Relaxed structures from a DFT study of Si(OEt)4 adsorbed on hydroxylated bixbyite Y2O3(111), with 3.1 bridging OH per nm²

They can include metastable forms and reference structures, such as a clean host or a free molecule. Learned potentials proposed many of the starting structures, and made any amorphous part.

A slab (C8H32O82SiY48), relaxed in r2SCAN+rVV10 with the first 49 atoms held:
171
Lattice="14.9658 0 0 -7.4829 12.9608 0 0 0 35" pbc="T T F"
H -1.825 3.313 5.002
H 5.525 9.718 5.001
H -3.696 12.884 5
H 0.259 6.599 5.153
H -1.896 9.438 5.152
H 1.629 9.884 5.155
O -1.912 3.443 5.949
O 5.454 9.578 5.948
O -3.539 12.895 5.947
O 0.044 6.606 6.089
O -1.782 9.615 6.089
O 1.737 9.692 6.09
O 3.625 6.319 6.573
O -3.821 6.657 6.573
O 0.195 12.936 6.573
O 10.947 0.073 6.771
O 9.253 3.142 6.771
O 2.075 3.438 6.77
O 5.58 3.372 6.772
O 7.615 6.438 6.772
O 9.425 9.44 6.77
Y -1.958 5.545 7.085
Y 3.656 8.487 7.086
Y -1.699 11.879 7.085
Y 3.739 2.058 7.239
Y 7.326 2.067 7.162
Y 11.31 2.204 7.24
Y 9.509 5.306 7.162
Y 5.612 5.577 7.162
Y 7.397 8.688 7.24
Y 1.765 5.472 7.426
Y -0.001 8.637 7.362
Y -3.624 8.691 7.426
Y 1.857 11.748 7.427
Y 0.221 2.395 7.503
Y -5.519 11.567 7.505
Y 5.295 11.95 7.504
O 1.839 0.818 7.775
O 13.335 1.179 7.775
O 7.274 10.954 7.776
O 5.481 0.798 8.087
O 11.531 4.343 8.086
O -0.264 4.528 8.118
O 5.435 7.81 8.087
O 3.69 10.464 8.118
O -3.429 10.92 8.118
O -1.657 7.545 8.301
O 1.773 7.75 8.301
O -0.12 10.617 8.302
O 7.579 2.302 9.319
O 5.702 5.23 9.316
O 9.171 5.386 9.31
O 11.016 1.921 9.491
O 3.65 2.45 9.485
O 7.781 8.579 9.474
O 2.055 5.156 9.646
O -4.04 8.601 9.635
O 0.229 2.153 9.725
O -5.742 11.684 9.728
O 5.504 12.078 9.727
O 1.986 12.155 9.655
Y 2.099 0.948 10.099
Y 13.092 1.341 10.103
Y 7.25 10.662 10.107
Y 5.625 1.337 10.203
Y 10.981 4.178 10.191
Y 5.839 7.417 10.189
Y 0.009 4.327 10.313
Y -3.748 10.787 10.312
Y 3.73 10.796 10.316
Y 7.488 4.307 10.38
Y 9.117 1.214 10.541
Y 3.978 4.441 10.499
Y 1.876 7.305 10.538
Y 9.345 7.291 10.482
Y -2.105 7.681 10.524
Y 0.217 10.937 10.541
O -0.22 6.492 10.903
O 1.966 9.529 10.918
O -1.761 9.902 10.905
O 4.016 0.018 10.984
O 12.937 3.475 10.993
O 5.492 9.453 11.005
O 7.188 0.056 11.222
O 11.317 6.186 11.18
O 3.938 6.707 11.187
O 9.268 3.388 11.423
O 7.396 6.335 11.386
O 5.821 3.206 11.452
O 13.186 0.857 12.332
O 1.618 1.108 12.326
O 7.618 10.979 12.346
O 0.281 4.138 12.519
O -4.078 10.653 12.505
O 3.791 11.151 12.502
O 3.441 4.292 12.606
O 9.481 7.849 12.58
O 9.481 0.855 12.681
O -1.839 7.794 12.838
O 1.632 7.475 12.866
O 0.174 10.619 12.88
Y -0.209 6.253 13.14
Y -2.015 9.997 13.14
Y -1.731 3.159 13.186
Y 2.193 9.681 13.173
Y 5.631 9.86 13.207
Y -3.894 12.898 13.176
Y 7.476 12.955 13.279
Y 3.643 6.46 13.425
Y -3.733 6.586 13.406
Y 7.646 6.586 13.532
Y 0.101 12.789 13.507
Y 11.327 0.133 13.567
Y 1.93 3.079 13.566
Y 9.44 3.073 13.624
Y 5.36 3.392 13.604
Y 9.171 9.732 13.568
O -1.99 12.125 13.814
O -2.067 5.19 13.873
O 9.417 5.296 13.913
O 5.689 5.564 13.888
O 4.015 8.589 13.873
O 3.76 1.948 14.064
O 11.416 2.31 14.064
O 7.283 8.678 14.095
O 7.354 2.183 14.206
O -0.043 2.031 14.554
O 2.138 11.777 14.64
O 5.745 11.906 14.558
O -5.702 11.983 14.555
O 1.905 5.197 14.716
O -3.869 8.759 14.677
H -0.294 2.049 15.481
H 5.83 11.691 15.49
H -5.575 12.199 15.482
H -3.716 8.764 15.626
H 1.933 11.799 15.578
H 1.796 5.322 15.662
H -0.328 10.723 15.797
O 7.285 0.426 15.857
O 8.843 2.959 15.93
O 5.929 3.116 15.905
Si 7.323 2.159 15.959
H 11.303 4.069 16.045
H -2.025 12.515 16.151
H 9.009 4.936 16.428
H 4.608 4.512 16.533
H 3.563 2.208 16.607
C -1.056 12.566 16.657
C 9.296 3.966 16.847
C -0.476 11.175 16.785
C 5.121 3.641 16.959
C 10.8 3.906 17
H 0.488 11.187 17.3
H 11.115 2.932 17.384
H -1.154 10.535 17.355
C 4.12 2.617 17.453
H 6.292 0.063 17.638
O 7.26 2.126 17.682
H 11.125 4.676 17.704
H 8.787 3.837 17.802
H 5.763 3.986 17.771
H 4.638 1.803 17.96
H 9.25 1.717 18.097
H 3.425 3.078 18.16
H 8.134 0.403 18.427
C 8.239 1.498 18.469
C 8.103 1.958 19.907
H 8.244 3.039 19.98
H 7.107 1.723 20.287
H 8.843 1.47 20.545

A slab (C8H32O82SiY48), relaxed in r2SCAN+rVV10 with the first 49 atoms held:
171
Lattice="14.9658 0 0 -7.4829 12.9608 0 0 0 35" pbc="T T F"
H -1.825 3.313 5.002
H 5.525 9.718 5.001
H -3.696 12.884 5
H 0.259 6.599 5.153
H -1.896 9.438 5.152
H 1.629 9.884 5.155
O -1.912 3.443 5.949
O 5.454 9.578 5.948
O -3.539 12.895 5.947
O 0.044 6.606 6.089
O -1.782 9.615 6.089
O 1.737 9.692 6.09
O 3.625 6.319 6.573
O -3.821 6.657 6.573
O 0.195 12.936 6.573
O 10.947 0.073 6.771
O 9.253 3.142 6.771
O 2.075 3.438 6.77
O 5.58 3.372 6.772
O 7.615 6.438 6.772
O 9.425 9.44 6.77
Y -1.958 5.545 7.085
Y 3.656 8.487 7.086
Y -1.699 11.879 7.085
Y 3.739 2.058 7.239
Y 7.326 2.067 7.162
Y 11.31 2.204 7.24
Y 9.509 5.306 7.162
Y 5.612 5.577 7.162
Y 7.397 8.688 7.24
Y 1.765 5.472 7.426
Y -0.001 8.637 7.362
Y -3.624 8.691 7.426
Y 1.857 11.748 7.427
Y 0.221 2.395 7.503
Y -5.519 11.567 7.505
Y 5.295 11.95 7.504
O 1.839 0.818 7.775
O 13.335 1.179 7.775
O 7.274 10.954 7.776
O 5.481 0.798 8.087
O 11.531 4.343 8.086
O -0.264 4.528 8.118
O 5.435 7.81 8.087
O 3.69 10.464 8.118
O -3.429 10.92 8.118
O -1.657 7.545 8.301
O 1.773 7.75 8.301
O -0.12 10.617 8.302
O 7.576 2.304 9.321
O 5.7 5.229 9.318
O 9.17 5.386 9.31
O 11.014 1.92 9.491
O 3.65 2.452 9.488
O 7.781 8.579 9.475
O 2.057 5.156 9.646
O -4.038 8.601 9.636
O 0.229 2.152 9.724
O -5.741 11.684 9.728
O 5.504 12.078 9.726
O 1.984 12.158 9.655
Y 2.099 0.948 10.099
Y 13.092 1.341 10.101
Y 7.251 10.662 10.107
Y 5.623 1.34 10.204
Y 10.979 4.178 10.19
Y 5.842 7.417 10.189
Y 0.008 4.328 10.309
Y -3.747 10.787 10.312
Y 3.73 10.796 10.313
Y 7.487 4.308 10.384
Y 9.114 1.215 10.543
Y 3.977 4.441 10.507
Y 1.873 7.306 10.535
Y 9.347 7.292 10.485
Y -2.101 7.678 10.528
Y 0.215 10.938 10.539
O -0.217 6.49 10.904
O 1.964 9.533 10.913
O -1.76 9.901 10.906
O 4.016 0.02 10.988
O 12.935 3.474 10.988
O 5.492 9.453 11.005
O 7.183 0.057 11.224
O 11.317 6.185 11.182
O 3.938 6.71 11.186
O 9.267 3.385 11.422
O 7.399 6.337 11.388
O 5.819 3.206 11.462
O 13.185 0.854 12.33
O 1.619 1.111 12.328
O 7.617 10.981 12.347
O 0.279 4.126 12.507
O -4.08 10.656 12.504
O 3.79 11.153 12.498
O 3.436 4.301 12.619
O 9.485 7.851 12.583
O 9.471 0.853 12.687
O -1.832 7.79 12.842
O 1.636 7.485 12.853
O 0.174 10.624 12.879
Y -0.195 6.242 13.149
Y -2.02 9.992 13.142
Y -1.731 3.16 13.18
Y 2.192 9.683 13.167
Y 5.632 9.862 13.206
Y -3.89 12.901 13.181
Y 7.476 12.956 13.279
Y 3.64 6.471 13.413
Y -3.728 6.584 13.41
Y 7.65 6.588 13.538
Y 0.093 12.779 13.507
Y 11.324 0.134 13.557
Y 1.923 3.078 13.561
Y 9.439 3.085 13.628
Y 5.368 3.401 13.62
Y 9.174 9.734 13.569
O -1.994 12.114 13.82
O -2.062 5.187 13.872
O 9.418 5.298 13.913
O 5.688 5.574 13.879
O 4.014 8.595 13.875
O 3.759 1.956 14.076
O 11.417 2.312 14.056
O 7.284 8.683 14.095
O 7.351 2.243 14.228
O -0.045 2.031 14.554
O 2.137 11.767 14.647
O 5.74 11.911 14.558
O -5.702 11.986 14.555
O 1.799 5.233 14.677
O -3.861 8.769 14.674
H -0.301 2.051 15.48
H 5.829 11.692 15.489
H -5.569 12.196 15.483
H 1.712 5.353 15.626
H -3.71 8.779 15.623
H 1.989 11.762 15.597
O 7.285 0.399 15.815
O 8.978 2.671 15.924
O 5.911 3.033 15.946
Si 7.354 2.088 15.97
H 11.306 4 16.147
H 3.973 4.886 16.13
H -2.562 12.273 16.265
H 10.681 1.645 16.412
H -0.226 11.409 16.363
H 4.044 2.424 16.486
C -0.498 12.378 16.805
C 10.035 2.414 16.853
C 4.839 3.06 16.89
C 10.846 3.67 17.081
C 4.342 4.478 17.074
C -1.965 12.375 17.174
H 5.137 5.137 17.427
H 10.215 4.474 17.464
H 5.256 0.342 17.681
O 7.345 1.978 17.689
H 0.127 12.547 17.685
H 9.617 2.014 17.777
H 5.167 2.634 17.838
H 11.64 3.476 17.807
H 3.523 4.498 17.798
H -2.182 11.542 17.848
H 6.838 3.928 18.196
C 7.457 3.09 18.544
H 8.487 3.47 18.563
C 7.05 2.688 19.948
H 6.014 2.343 19.97
H 7.682 1.873 20.304
H 7.148 3.53 20.638

A slab (C8H32O82SiY48), relaxed in r2SCAN+rVV10 with the first 49 atoms held:
171
Lattice="14.9658 0 0 -7.4829 12.9608 0 0 0 35" pbc="T T F"
H -1.825 3.313 5.002
H 5.525 9.718 5.001
H -3.696 12.884 5
H 0.259 6.599 5.153
H -1.896 9.438 5.152
H 1.629 9.884 5.155
O -1.912 3.443 5.949
O 5.454 9.578 5.948
O -3.539 12.895 5.947
O 0.044 6.606 6.089
O -1.782 9.615 6.089
O 1.737 9.692 6.09
O 3.625 6.319 6.573
O -3.821 6.657 6.573
O 0.195 12.936 6.573
O 10.947 0.073 6.771
O 9.253 3.142 6.771
O 2.075 3.438 6.77
O 5.58 3.372 6.772
O 7.615 6.438 6.772
O 9.425 9.44 6.77
Y -1.958 5.545 7.085
Y 3.656 8.487 7.086
Y -1.699 11.879 7.085
Y 3.739 2.058 7.239
Y 7.326 2.067 7.162
Y 11.31 2.204 7.24
Y 9.509 5.306 7.162
Y 5.612 5.577 7.162
Y 7.397 8.688 7.24
Y 1.765 5.472 7.426
Y -0.001 8.637 7.362
Y -3.624 8.691 7.426
Y 1.857 11.748 7.427
Y 0.221 2.395 7.503
Y -5.519 11.567 7.505
Y 5.295 11.95 7.504
O 1.839 0.818 7.775
O 13.335 1.179 7.775
O 7.274 10.954 7.776
O 5.481 0.798 8.087
O 11.531 4.343 8.086
O -0.264 4.528 8.118
O 5.435 7.81 8.087
O 3.69 10.464 8.118
O -3.429 10.92 8.118
O -1.657 7.545 8.301
O 1.773 7.75 8.301
O -0.12 10.617 8.302
O 7.582 2.317 9.315
O 5.71 5.244 9.309
O 9.18 5.406 9.318
O 11.015 1.931 9.485
O 3.642 2.444 9.475
O 7.79 8.576 9.489
O 2.05 5.158 9.636
O 1.986 12.157 9.646
O 0.232 2.142 9.727
O -4.041 8.599 9.654
O -5.734 11.684 9.729
O 5.501 12.078 9.726
Y 2.104 0.944 10.107
Y 13.093 1.339 10.098
Y 7.254 10.662 10.104
Y 5.62 1.345 10.189
Y 10.992 4.199 10.202
Y 5.852 7.417 10.19
Y 0.011 4.317 10.312
Y -3.736 10.789 10.317
Y 3.727 10.801 10.314
Y 7.488 4.325 10.377
Y 9.128 1.219 10.5
Y 3.975 4.443 10.484
Y 1.88 7.293 10.526
Y 9.352 7.284 10.536
Y -2.102 7.675 10.54
Y 0.215 10.928 10.538
O -0.216 6.481 10.904
O 1.967 9.52 10.903
O -1.758 9.893 10.919
O 4.029 0.024 11.006
O 12.939 3.464 10.983
O 5.484 9.461 10.995
O 7.184 0.051 11.185
O 11.318 6.192 11.222
O 3.948 6.703 11.183
O 5.777 3.235 11.387
O 9.275 3.433 11.449
O 7.395 6.327 11.414
O 13.194 0.843 12.327
O 1.647 1.104 12.347
O 7.629 10.985 12.334
O 0.293 4.097 12.505
O -4.072 10.662 12.505
O 3.756 11.133 12.52
O 9.526 0.827 12.606
O 3.427 4.284 12.584
O 9.479 7.781 12.675
O 1.648 7.467 12.839
O -1.806 7.795 12.88
O 0.187 10.63 12.864
Y -0.171 6.212 13.138
Y 2.168 9.651 13.14
Y -1.745 3.132 13.176
Y 5.607 9.877 13.189
Y -2.001 10.013 13.174
Y -3.873 12.903 13.208
Y -7.477 12.953 13.278
Y 3.644 6.434 13.412
Y 0.064 12.879 13.422
Y 5.436 3.328 13.535
Y -3.65 6.646 13.505
Y 11.331 0.13 13.569
Y 9.343 2.944 13.604
Y 1.949 3.073 13.569
Y 7.583 6.633 13.613
Y 9.183 9.736 13.57
O -2.029 5.17 13.805
O 7.295 2.135 13.88
O 5.671 5.505 13.927
O 4.013 8.574 13.873
O -1.967 12.136 13.876
O 3.806 1.964 14.097
O 11.394 2.279 14.071
O 7.25 8.728 14.07
O 9.389 5.263 14.203
O -0.046 2.025 14.554
O -3.789 8.904 14.645
O 5.744 11.904 14.555
O -5.704 11.978 14.559
O 1.824 5.227 14.678
O 2.026 11.998 14.713
H -0.299 2.026 15.481
H 5.857 11.68 15.482
H -5.56 12.164 15.491
H 1.746 5.356 15.627
H -3.703 8.715 15.583
H 1.958 11.84 15.659
H -1.607 7.247 15.845
O 9.283 3.588 15.884
O 10.981 6.062 15.875
O 8.137 6.375 15.879
Si 9.448 5.28 15.963
H -2.33 4.877 16.088
H 6.624 7.643 16.286
H 9.821 1.71 16.416
H 7.322 1.945 16.552
C -2.843 5.669 16.641
H 5.872 5.318 16.798
C -1.913 6.849 16.818
C 7.255 6.947 16.848
C 9.346 2.579 16.891
C 7.965 2.221 17.392
H -1.015 6.548 17.363
H -2.393 7.657 17.378
C 6.402 5.912 17.546
H 11.8 5.28 17.606
H 7.833 7.541 17.56
H 9.989 2.916 17.705
O 9.444 5.16 17.68
H 7.52 3.071 17.91
H 8.019 1.381 18.089
H 7.01 5.25 18.161
H 5.664 6.408 18.18
H 10.383 6.911 18.276
C 9.73 6.114 18.664
H 8.807 6.604 19.002
H 11.317 4.971 19.614
C 10.367 5.445 19.871
H 9.701 4.672 20.257
H 10.55 6.173 20.665

A slab (C8H32O82SiY48), relaxed in r2SCAN+rVV10 with the first 49 atoms held:
171
Lattice="14.9658 0 0 -7.4829 12.9608 0 0 0 35" pbc="T T F"
H -1.825 3.313 5.002
H 5.525 9.718 5.001
H -3.696 12.884 5
H 0.259 6.599 5.153
H -1.896 9.438 5.152
H 1.629 9.884 5.155
O -1.912 3.443 5.949
O 5.454 9.578 5.948
O -3.539 12.895 5.947
O 0.044 6.606 6.089
O -1.782 9.615 6.089
O 1.737 9.692 6.09
O 3.625 6.319 6.573
O -3.821 6.657 6.573
O 0.195 12.936 6.573
O 10.947 0.073 6.771
O 9.253 3.142 6.771
O 2.075 3.438 6.77
O 5.58 3.372 6.772
O 7.615 6.438 6.772
O 9.425 9.44 6.77
Y -1.958 5.545 7.085
Y 3.656 8.487 7.086
Y -1.699 11.879 7.085
Y 3.739 2.058 7.239
Y 7.326 2.067 7.162
Y 11.31 2.204 7.24
Y 9.509 5.306 7.162
Y 5.612 5.577 7.162
Y 7.397 8.688 7.24
Y 1.765 5.472 7.426
Y -0.001 8.637 7.362
Y -3.624 8.691 7.426
Y 1.857 11.748 7.427
Y 0.221 2.395 7.503
Y -5.519 11.567 7.505
Y 5.295 11.95 7.504
O 1.839 0.818 7.775
O 13.335 1.179 7.775
O 7.274 10.954 7.776
O 5.481 0.798 8.087
O 11.531 4.343 8.086
O -0.264 4.528 8.118
O 5.435 7.81 8.087
O 3.69 10.464 8.118
O -3.429 10.92 8.118
O -1.657 7.545 8.301
O 1.773 7.75 8.301
O -0.12 10.617 8.302
O 7.572 2.317 9.302
O 5.706 5.239 9.302
O 9.169 5.391 9.302
O 11.033 1.93 9.472
O 3.64 2.436 9.471
O 7.773 8.584 9.471
O 2.037 5.151 9.644
O -4.041 8.616 9.642
O 2.002 12.146 9.643
O 0.231 2.154 9.738
O -5.734 11.68 9.739
O 5.502 12.08 9.738
Y 2.1 0.944 10.108
Y 13.096 1.343 10.108
Y 7.252 10.664 10.108
Y 5.622 1.334 10.186
Y 10.995 4.195 10.185
Y 5.831 7.419 10.184
Y 0.005 4.331 10.339
Y -3.735 10.785 10.338
Y 3.729 10.796 10.336
Y 7.482 4.316 10.358
Y 9.137 1.221 10.468
Y 3.973 4.431 10.465
Y 1.867 7.284 10.538
Y 9.335 7.297 10.463
Y -2.112 7.698 10.536
Y 0.239 10.935 10.533
O -0.24 6.5 10.92
O 1.975 9.501 10.918
O -1.734 9.915 10.912
O 4.022 0.016 11.005
O 12.936 3.471 11.006
O 5.489 9.46 11.005
O 7.202 0.066 11.169
O 11.302 6.198 11.167
O 3.94 6.687 11.167
O 5.789 3.219 11.385
O 9.278 3.398 11.386
O 7.38 6.331 11.383
O 13.186 0.867 12.35
O 1.642 1.106 12.35
O 7.618 10.98 12.351
O 9.557 0.849 12.559
O 0.269 4.156 12.574
O 3.442 4.254 12.554
O 9.447 7.849 12.55
O -4.021 10.642 12.574
O 3.757 11.114 12.567
O 1.64 7.425 12.868
O -1.889 7.826 12.86
O 0.235 10.671 12.85
Y -1.756 3.152 13.203
Y -0.257 6.29 13.179
Y 2.166 9.605 13.174
Y 5.627 9.855 13.201
Y -1.905 10.04 13.174
Y -3.872 12.901 13.201
Y 7.483 12.958 13.281
Y 3.673 6.386 13.396
Y -3.792 6.585 13.398
Y 0.116 12.935 13.403
Y 9.365 3.056 13.537
Y 5.452 3.313 13.536
Y 7.63 6.576 13.534
Y 11.311 0.156 13.582
Y 1.967 3.086 13.584
Y 9.168 9.71 13.581
O -2.123 5.184 13.841
O 4.043 8.531 13.848
O -1.933 12.199 13.839
O 7.358 2.203 13.923
O 9.37 5.264 13.917
O 5.718 5.479 13.915
O 3.815 1.953 14.107
O 11.363 2.321 14.107
O 7.268 8.672 14.107
O -0.044 2.03 14.575
O 5.745 11.9 14.573
O -5.698 11.979 14.574
O 2.139 5.122 14.775
O -4.133 8.548 14.795
O 1.993 12.206 14.754
H -0.297 2.011 15.501
H 5.892 11.703 15.502
H -5.603 12.215 15.5
H 1.883 11.823 15.627
H 1.89 5.386 15.663
O -0.357 7.147 15.723
H -3.921 8.554 15.73
O -1.161 9.708 15.652
H -1.964 5.869 15.779
H 3.104 7.945 15.819
O 1.424 9.145 15.769
H 3.818 10.284 15.928
H -2.875 10.777 15.959
H -1.181 12.466 16.016
Si -0.06 8.661 16.263
H 0.003 4.58 16.453
C -1.273 6.302 16.503
C 2.588 8.629 16.491
C -1.968 10.552 16.523
C 3.512 9.767 16.839
C -1.256 11.829 16.897
C -0.489 5.216 17.194
H -1.805 6.925 17.226
H 4.411 9.367 17.315
H -0.263 11.635 17.306
H 2.247 8.095 17.383
H -2.244 9.963 17.403
H 3.047 10.486 17.517
H -1.836 12.363 17.653
H -1.168 4.591 17.778
H 0.264 5.632 17.868
O -0.164 8.577 17.88
H 1.103 10.099 18.5
C 0.308 9.459 18.895
H -0.517 10.109 19.202
H 1.651 8.02 19.774
C 0.809 8.648 20.067
H 0.016 8.004 20.45
H 1.137 9.31 20.871

The free adsorbate (C8H20O4Si), relaxed in r2SCAN+rVV10:
33
C8H20O4Si
Si 0.175 0.035 -0.538
C -3.255 0.752 -0.215
C -2.059 1.616 -0.547
O -1.049 0.859 -1.21
H -2.973 -0.035 0.488
H -3.655 0.289 -1.118
H -4.043 1.353 0.243
H -1.65 2.067 0.362
H -2.343 2.421 -1.229
C 3.361 2.212 -1.34
C 1.968 1.975 -0.809
O 1.625 0.603 -0.999
H 3.646 3.257 -1.204
H 4.082 1.584 -0.816
H 3.408 1.974 -2.403
H 1.916 2.225 0.259
H 1.242 2.609 -1.333
C 0.512 -0.026 3.403
C 0.903 -0.401 1.994
O -0.035 0.171 1.08
H 0.517 1.058 3.525
H -0.489 -0.393 3.633
H 1.213 -0.458 4.12
H 1.911 -0.037 1.762
H 0.913 -1.49 1.871
C -0.589 -3.741 -1.368
C -0.936 -2.361 -0.866
O 0.198 -1.511 -1.027
H 0.25 -4.153 -0.806
H -1.444 -4.411 -1.259
H -0.31 -3.702 -2.421
H -1.783 -1.946 -1.425
H -1.225 -2.398 0.193
